Relaxed structures from a DFT study of the reaction O-Zr(NEtMe)3* + H2O → O-Zr(NEtMe)2(OH)* + HNEtMe (co-reactant's ligand exchange; following O-H* + Zr(NEtMe)4 → O-Zr(NEtMe)3* + HNEtMe; the grafted Zr is bonded to one O and one OH of the surface) on α-cristobalite SiO2(101) with 4.9 single silanols per nm²

They can include metastable forms and reference structures, such as a clean host or a free molecule. Learned potentials proposed many of the starting structures, and made any amorphous part.

A slab (C9H41N3O65Si32Zr), relaxed in r2SCAN+rVV10 with the first 40 atoms held:
151
Lattice="12.8567 0 0 -2.0524 12.6918 0 0 0 27.5" pbc="T T F"
H 7.08 2.814 6
H 3.353 5.987 6
H -0.375 9.16 6
H 8.755 12.333 6
H 1.73 0.184 6.474
H 10.859 3.357 6.474
H 7.132 6.53 6.474
H 3.405 9.703 6.474
O 5.86 1.102 7.332
O 2.133 4.275 7.332
O 11.262 7.448 7.332
O 7.535 10.621 7.332
Si 6.589 2.542 7.355
Si 2.862 5.715 7.355
Si -0.866 8.888 7.355
Si 8.264 12.061 7.355
Si 2.254 0.295 7.843
O 9.267 0.518 7.773
Si 11.383 3.467 7.843
O 5.539 3.691 7.773
Si 7.656 6.64 7.843
O 1.812 6.864 7.773
Si 3.929 9.813 7.843
O 10.941 10.037 7.773
O 0 2.816 7.898
O 9.129 5.989 7.898
O 5.402 9.162 7.898
O 1.675 12.335 7.898
Si 5.232 0.017 8.345
O 2.383 1.84 8.29
Si 1.505 3.19 8.345
O 11.512 5.013 8.29
Si 10.634 6.363 8.345
O 7.785 8.186 8.29
Si 6.907 9.536 8.345
O 4.058 11.358 8.29
O 7.806 2.577 8.414
O 4.078 5.75 8.414
O 0.351 8.923 8.414
O 9.481 12.096 8.414
Si 1.653 8.067 8.849
Si 9.108 1.721 8.851
O 10.406 2.68 8.863
Si 5.377 4.889 8.851
O 6.677 5.85 8.863
O 2.955 9.021 8.864
Si 10.78 11.238 8.853
O -0.776 12.193 8.863
O 5.232 0.687 9.81
O 1.521 3.842 9.816
O 10.654 7.002 9.826
O 6.893 10.173 9.833
O 5.193 4.286 10.338
O 10.579 10.656 10.346
O 8.951 1.141 10.353
O 1.481 7.488 10.35
Si 4.544 0.432 11.247
O 0.07 2.183 11.241
O 9.153 5.376 11.241
O 1.738 11.692 11.181
Si 0.856 3.6 11.261
Si 9.972 6.772 11.264
O 5.47 8.536 11.312
Si 6.257 9.952 11.296
O 3.536 1.633 11.617
O -0.168 4.811 11.584
O 8.973 7.999 11.591
O 5.245 11.153 11.677
Si 9.433 1.387 11.881
Si 5.653 4.493 11.876
Si 1.924 7.705 11.889
Si 11.085 10.872 11.872
O 7.129 3.895 12.144
O -0.305 10.254 12.094
O 10.89 0.776 12.185
O 9.535 2.958 12.227
O 5.776 6.07 12.209
O 3.398 7.116 12.2
O -1.653 12.439 12.231
O 5.742 0.461 12.339
O 2.04 9.272 12.278
Si 12.451 1.135 12.391
O 2.01 3.629 12.384
Si 8.668 4.311 12.371
O 11.122 6.773 12.402
Si 4.962 7.442 12.397
O 7.439 9.986 12.399
Si 1.23 10.701 12.376
Si -0.402 5.919 12.743
Si 8.758 9.116 12.743
Si 5.019 12.352 12.738
O 8.361 0.623 12.83
Si 3.31 2.742 12.792
O 4.599 3.735 12.831
O 0.863 6.926 12.828
O 10.033 10.101 12.839
O 8.894 4.975 13.843
O 1.563 11.372 13.77
O -0.123 1.79 13.853
O 5.232 8.026 13.904
H 2.674 9.268 14.002
H 0.802 1.767 14.151
O 2.934 2.076 14.199
H 9.8 4.93 14.179
O -0.741 5.194 14.161
H 6.162 8.092 14.167
O 8.39 8.394 14.16
O 4.68 11.777 14.242
H 5.952 1.771 14.307
H -0.3 4.36 14.356
H 8.818 7.554 14.359
H 3.581 1.57 14.817
H 5.409 11.553 14.83
H 3.893 8.962 14.886
O 3.012 9.373 14.907
H -0.052 9.034 14.974
H -0.528 11.467 15.045
H 11.078 9.314 15.251
C 5.752 1.934 15.364
H 5.408 2.972 15.462
Zr 2.53 11.551 15.61
C -0.783 9.431 15.685
N 4.755 0.992 15.864
H 6.706 1.862 15.907
C -0.495 10.901 15.98
H -0.732 8.823 16.59
N 0.8 11.121 16.626
H -1.288 11.309 16.623
H 7.1 0.102 16.849
H 3.435 3.276 16.75
H 2.306 1.928 16.903
H 4.934 9.136 17.13
N 3.959 11.014 17.063
H 6.062 11.348 17.065
C 4.366 1.368 17.239
C 3.217 2.367 17.314
H 3.186 9.108 17.36
C 5.112 11.834 17.365
C 4.089 9.671 17.609
H 4.081 0.472 17.799
H 5.247 1.773 17.756
C 0.722 10.88 18.056
H 0.363 9.869 18.289
H 3.025 2.647 18.352
H 5.213 12.06 18.435
H 1.703 10.996 18.515
H 0.033 11.589 18.539
C 4.298 9.612 19.121
H 5.262 10.027 19.417
H 4.267 8.576 19.462
H 3.516 10.167 19.644

A slab (C9H41N3O65Si32Zr), relaxed in r2SCAN+rVV10 with the first 40 atoms held:
151
Lattice="12.8567 0 0 -2.0524 12.6918 0 0 0 27.5" pbc="T T F"
H 7.08 2.814 6
H 3.353 5.987 6
H -0.375 9.16 6
H 8.755 12.333 6
H 1.73 0.184 6.474
H 10.859 3.357 6.474
H 7.132 6.53 6.474
H 3.405 9.703 6.474
O 5.86 1.102 7.332
O 2.133 4.275 7.332
O 11.262 7.448 7.332
O 7.535 10.621 7.332
Si 6.589 2.542 7.355
Si 2.862 5.715 7.355
Si -0.866 8.888 7.355
Si 8.264 12.061 7.355
Si 2.254 0.295 7.843
O 9.267 0.518 7.773
Si 11.383 3.467 7.843
O 5.539 3.691 7.773
Si 7.656 6.64 7.843
O 1.812 6.864 7.773
Si 3.929 9.813 7.843
O 10.941 10.037 7.773
O 0 2.816 7.898
O 9.129 5.989 7.898
O 5.402 9.162 7.898
O 1.675 12.335 7.898
Si 5.232 0.017 8.345
O 2.383 1.84 8.29
Si 1.505 3.19 8.345
O 11.512 5.013 8.29
Si 10.634 6.363 8.345
O 7.785 8.186 8.29
Si 6.907 9.536 8.345
O 4.058 11.358 8.29
O 7.806 2.577 8.414
O 4.078 5.75 8.414
O 0.351 8.923 8.414
O 9.481 12.096 8.414
Si 1.641 8.065 8.841
Si 9.107 1.719 8.855
O 10.407 2.676 8.863
Si 5.379 4.893 8.855
O 6.68 5.851 8.863
O 2.956 9.007 8.869
Si 10.786 11.239 8.85
O -0.774 12.198 8.862
O 5.25 0.66 9.823
O 1.549 3.827 9.822
O 10.663 6.997 9.828
O 6.899 10.152 9.842
O 1.342 7.479 10.313
O 10.633 10.653 10.347
O 8.939 1.142 10.359
O 5.207 4.342 10.364
O 0.156 2.081 11.203
O 9.289 5.262 11.234
O 1.882 11.58 11.223
Si 4.625 0.352 11.279
Si 0.912 3.512 11.265
Si 10.047 6.692 11.282
O 5.572 8.44 11.328
Si 6.329 9.873 11.325
O -0.143 4.681 11.626
O 3.581 1.513 11.678
O 9.004 7.857 11.68
O 3.408 6.932 11.809
Si 1.933 7.594 11.805
O 5.289 11.027 11.767
Si 9.456 1.313 11.887
Si 5.692 4.488 11.904
Si -1.675 10.822 11.864
O 10.935 0.705 12.098
O 7.18 3.9 12.106
O -0.203 10.202 12.066
O 9.55 2.869 12.31
Si 4.873 7.369 12.319
O 2.136 9.126 12.28
O -1.589 12.379 12.286
O 5.83 0.405 12.361
Si 12.486 1.065 12.358
O 2.069 3.53 12.386
Si 8.726 4.254 12.378
O 5.775 6.039 12.378
O 11.227 6.713 12.387
O 7.551 9.911 12.382
Si 1.352 10.557 12.382
O 8.431 0.504 12.843
Si 3.38 2.671 12.811
O 4.671 3.654 12.826
Si -0.335 5.82 12.759
O 0.963 6.789 12.822
Si 8.862 9.045 12.768
O 10.144 10.016 12.805
Si 5.071 12.248 12.809
O -0.164 1.776 13.813
O 8.912 4.965 13.835
O 4.76 8.012 13.826
O 1.664 11.2 13.8
H 3.952 8.522 13.966
H 0.73 1.72 14.184
H 9.81 4.948 14.193
O -0.681 5.124 14.189
H 6.209 1.756 14.293
O 3.058 2.058 14.255
H -0.347 4.23 14.327
O 8.63 8.446 14.264
O 4.698 11.703 14.305
H 8.609 7.488 14.362
H 5.342 11.059 14.73
H 3.782 1.708 14.9
H 5.836 9.072 14.884
H -0.213 12.634 14.947
H 7.186 9.718 15.14
H -1.144 10.32 15.161
H 10.456 11.564 15.183
O 6.244 9.846 15.312
C 6.09 1.937 15.36
H 5.912 3.013 15.472
Zr 2.502 11.778 15.551
H 2.063 9.069 15.678
C -1.549 11.158 15.733
N 4.976 1.159 15.908
H 7.04 1.702 15.859
C -0.485 12.234 15.928
H 3.525 8.271 16.298
H 1.136 0.382 16.501
C 2.777 9.048 16.513
H 3.995 3.641 16.628
N 0.729 11.763 16.582
N 3.39 10.349 16.711
H 10.936 10.774 16.684
H 2.679 2.496 16.88
H 5.538 11.984 17.053
C 4.638 1.658 17.256
C 3.649 2.819 17.258
H 2.211 8.722 17.398
H 5.107 9.581 17.622
H 5.565 1.965 17.759
C 4.341 10.349 17.802
H 4.217 0.846 17.856
C 0.516 11.388 17.962
C 5.011 11.7 17.967
H -0.181 10.547 18.073
H 4.281 12.478 18.199
H 3.515 3.201 18.272
H 1.461 11.095 18.423
H 0.103 12.227 18.545
H 3.831 10.068 18.739
H 5.737 11.674 18.779

A slab (C9H41N3O65Si32Zr), relaxed in r2SCAN+rVV10 with the first 40 atoms held:
151
Lattice="12.8567 0 0 -2.0524 12.6918 0 0 0 27.5" pbc="T T F"
H 7.08 2.814 6
H 3.353 5.987 6
H -0.375 9.16 6
H 8.755 12.333 6
H 1.73 0.184 6.474
H 10.859 3.357 6.474
H 7.132 6.53 6.474
H 3.405 9.703 6.474
O 5.86 1.102 7.332
O 2.133 4.275 7.332
O 11.262 7.448 7.332
O 7.535 10.621 7.332
Si 6.589 2.542 7.355
Si 2.862 5.715 7.355
Si -0.866 8.888 7.355
Si 8.264 12.061 7.355
Si 2.254 0.294 7.843
O 9.266 0.518 7.774
Si 11.383 3.467 7.843
O 5.539 3.691 7.774
Si 7.656 6.64 7.843
O 1.812 6.864 7.774
Si 3.929 9.813 7.843
O 10.942 10.037 7.774
O 0 2.816 7.898
O 9.129 5.989 7.898
O 5.402 9.162 7.898
O 1.675 12.335 7.898
Si 5.232 0.017 8.345
O 2.383 1.84 8.29
Si 1.505 3.19 8.345
O 11.512 5.013 8.29
Si 10.634 6.363 8.345
O 7.785 8.186 8.29
Si 6.907 9.536 8.345
O 4.058 11.358 8.29
O 7.806 2.577 8.414
O 4.078 5.75 8.414
O 0.351 8.923 8.414
O 9.48 12.096 8.414
Si 1.644 8.062 8.847
Si 10.785 11.239 8.85
Si 9.107 1.721 8.853
O 10.408 2.677 8.864
Si 5.378 4.892 8.853
O 6.679 5.851 8.863
O 2.954 9.011 8.866
O -0.775 12.199 8.863
O 5.243 0.677 9.817
O 1.543 3.829 9.823
O 10.655 7.01 9.824
O 6.902 10.144 9.845
O 5.207 4.309 10.349
O 1.381 7.46 10.318
O 10.622 10.662 10.35
O 8.943 1.149 10.359
O 0.114 2.136 11.226
O 9.237 5.319 11.233
O 1.823 11.643 11.213
Si 4.592 0.399 11.267
Si 0.892 3.557 11.268
Si 10.022 6.733 11.275
Si 6.304 9.914 11.324
O 5.526 8.506 11.396
O -0.144 4.748 11.612
O 3.566 1.577 11.665
O 8.994 7.92 11.662
O 5.297 11.117 11.708
Si 1.948 7.629 11.823
Si 9.449 1.358 11.885
Si 5.688 4.508 11.883
O 3.409 6.951 11.901
Si -1.694 10.858 11.866
O 10.914 0.733 12.132
O 7.167 3.895 12.118
O -0.231 10.234 12.091
O 2.12 9.185 12.203
O 9.56 2.92 12.276
O 5.802 6.065 12.285
O -1.605 12.419 12.266
O 5.792 0.444 12.359
Si 12.467 1.102 12.372
O 2.04 3.569 12.4
Si 8.706 4.287 12.371
O 11.191 6.75 12.39
Si 4.884 7.393 12.393
O 7.518 9.967 12.399
Si 1.332 10.592 12.364
O 8.398 0.585 12.846
Si 3.366 2.725 12.806
O 4.652 3.712 12.827
Si -0.349 5.88 12.752
O 0.931 6.863 12.829
Si 8.837 9.101 12.75
O 10.115 10.07 12.818
Si 5.056 12.31 12.768
O -0.171 1.784 13.838
O 8.908 4.987 13.833
O 1.657 11.235 13.784
O 4.769 7.912 13.91
H 0.732 1.752 14.185
H 6.171 1.822 14.216
H 9.815 4.972 14.17
O -0.7 5.172 14.178
O 8.575 8.47 14.243
O 3.053 2.104 14.255
H -0.333 4.294 14.328
H 8.611 7.509 14.317
H 5.355 8.568 14.327
O 4.694 11.723 14.258
H 5.321 11.081 14.653
H 3.774 1.744 14.877
H 2.618 8.753 14.95
H 7.199 9.369 15.024
H -0.207 12.635 14.952
H -1.074 10.303 15.126
O 6.317 9.738 15.237
H 10.487 11.503 15.199
C 6.108 1.955 15.294
H 5.925 3.023 15.463
Zr 2.522 11.78 15.517
H 7.088 1.712 15.729
C -1.496 11.112 15.725
N 5.035 1.141 15.867
C -0.465 12.217 15.93
C 2.273 8.593 15.975
H 2.121 7.52 16.093
H 1.308 9.09 16.109
H 6.166 9.591 16.177
H 1.134 0.347 16.511
N 0.764 11.779 16.578
H 11.017 10.694 16.673
H 4.034 3.542 16.778
N 3.553 10.526 16.796
H 4.229 8.532 16.872
H 2.776 2.332 17.027
C 3.293 9.112 16.974
C 4.778 1.558 17.258
C 3.75 2.676 17.378
H 4.665 12.119 17.603
H 5.728 1.874 17.712
H 4.43 0.704 17.848
H 5.428 10.539 17.805
C 4.453 11.061 17.789
H 2.938 8.924 18.002
C 0.566 11.407 17.961
H -0.101 10.543 18.078
H 3.649 2.998 18.417
H 1.519 11.145 18.423
H 0.126 12.236 18.539
H 4.049 10.972 18.81

A slab (C9H39N3O64Si32Zr), relaxed in r2SCAN+rVV10 with the first 40 atoms held:
148
Lattice="12.8567 0 0 -2.0524 12.6918 0 0 0 27.5" pbc="T T F"
H 7.08 2.814 6
H 3.353 5.987 6
H -0.375 9.16 6
H 8.755 12.333 6
H 1.73 0.184 6.474
H 10.859 3.357 6.474
H 7.132 6.53 6.474
H 3.405 9.703 6.474
O 5.86 1.102 7.332
O 2.133 4.275 7.332
O 11.262 7.448 7.332
O 7.535 10.621 7.332
Si 6.589 2.542 7.355
Si 2.862 5.715 7.355
Si -0.866 8.888 7.355
Si 8.264 12.061 7.355
Si 2.254 0.295 7.843
O 9.267 0.518 7.773
Si 11.383 3.467 7.843
O 5.539 3.691 7.773
Si 7.656 6.64 7.843
O 1.812 6.864 7.773
Si 3.929 9.813 7.843
O 10.941 10.037 7.773
O 0 2.816 7.898
O 9.129 5.989 7.898
O 5.402 9.162 7.898
O 1.675 12.335 7.898
Si 5.232 0.017 8.345
O 2.383 1.84 8.29
Si 1.505 3.19 8.345
O 11.512 5.013 8.29
Si 10.634 6.363 8.345
O 7.785 8.186 8.29
Si 6.907 9.536 8.345
O 4.058 11.358 8.29
O 7.806 2.577 8.414
O 4.078 5.75 8.414
O 0.351 8.923 8.414
O 9.481 12.096 8.414
Si 9.107 1.72 8.851
O 10.407 2.677 8.864
Si 5.379 4.892 8.851
O 6.68 5.85 8.863
Si 1.65 8.063 8.851
O 2.952 9.02 8.863
Si 10.781 11.238 8.853
O -0.776 12.195 8.863
O 5.22 0.681 9.815
O 1.527 3.822 9.828
O 10.657 7.002 9.825
O 6.912 10.182 9.827
O 5.201 4.316 10.349
O 1.468 7.454 10.335
O 10.584 10.663 10.349
O 8.932 1.144 10.354
O 9.201 5.333 11.236
O 5.465 8.514 11.24
O 1.716 11.711 11.218
Si 4.542 0.438 11.259
O 0.078 2.159 11.255
Si 0.862 3.579 11.273
Si 9.985 6.751 11.263
Si 6.256 9.924 11.273
O -0.161 4.79 11.597
O 8.959 7.951 11.598
O 3.556 1.65 11.65
O 5.235 11.118 11.653
Si 9.411 1.358 11.887
Si 5.669 4.535 11.884
Si 1.936 7.694 11.867
Si 11.08 10.853 11.881
O 7.138 3.916 12.148
O 3.406 7.08 12.143
O -0.311 10.232 12.104
O 10.876 0.746 12.157
O 5.801 6.104 12.246
O 2.063 9.264 12.187
O 5.748 0.455 12.346
O 9.517 2.921 12.269
O -1.665 12.417 12.273
Si 12.43 1.112 12.392
O 2.005 3.607 12.413
Si 8.684 4.299 12.379
O 11.141 6.771 12.395
Si 4.95 7.467 12.374
O 7.423 9.944 12.394
Si 1.237 10.648 12.363
Si -0.384 5.917 12.741
Si 8.745 9.078 12.743
Si 5.007 12.3 12.725
O 8.347 0.574 12.827
Si 3.34 2.773 12.814
O 4.612 3.781 12.837
O 0.879 6.922 12.824
O 10.019 10.066 12.821
O 8.914 4.985 13.842
O 5.18 8.143 13.843
O 1.546 11.283 13.788
O -0.196 1.785 13.86
H 0.712 1.764 14.196
H 6.104 1.825 14.2
H 9.824 4.95 14.171
O -0.723 5.201 14.166
H 6.094 8.127 14.159
O 8.395 8.362 14.166
O 4.628 11.682 14.205
O 3.038 2.132 14.253
H -0.321 4.342 14.332
H 8.764 7.486 14.32
H 4.996 10.828 14.466
H 2.596 8.68 14.775
H 3.756 1.762 14.886
H 1.804 0.037 15.111
H -1.081 10.378 15.062
H 10.459 11.545 15.242
C 6.072 1.925 15.283
H 5.936 2.993 15.492
Zr 2.439 11.772 15.519
H 7.052 1.63 15.684
C -1.519 11.121 15.731
C 2.296 8.498 15.809
N 4.98 1.136 15.854
H 2.15 7.423 15.925
H 1.333 8.988 15.984
C -0.502 12.213 16.044
H 4.306 8.489 16.574
N 3.547 10.444 16.623
H 11 10.61 16.635
N 0.733 11.725 16.646
H 1.091 0.279 16.701
C 3.357 9.014 16.765
H 3.977 3.491 16.851
H 2.75 2.249 17.114
H 5.583 10.496 17.216
C 4.772 1.515 17.265
H 4.733 12.043 17.308
C 3.727 2.608 17.444
C 4.615 10.963 17.453
H 5.733 1.84 17.69
H 3.076 8.775 17.804
H 4.464 0.641 17.851
C 0.561 11.26 18.004
H -0.137 10.415 18.079
H 1.519 10.931 18.412
H 3.65 2.908 18.491
H 4.425 10.792 18.523
H 0.172 12.06 18.654
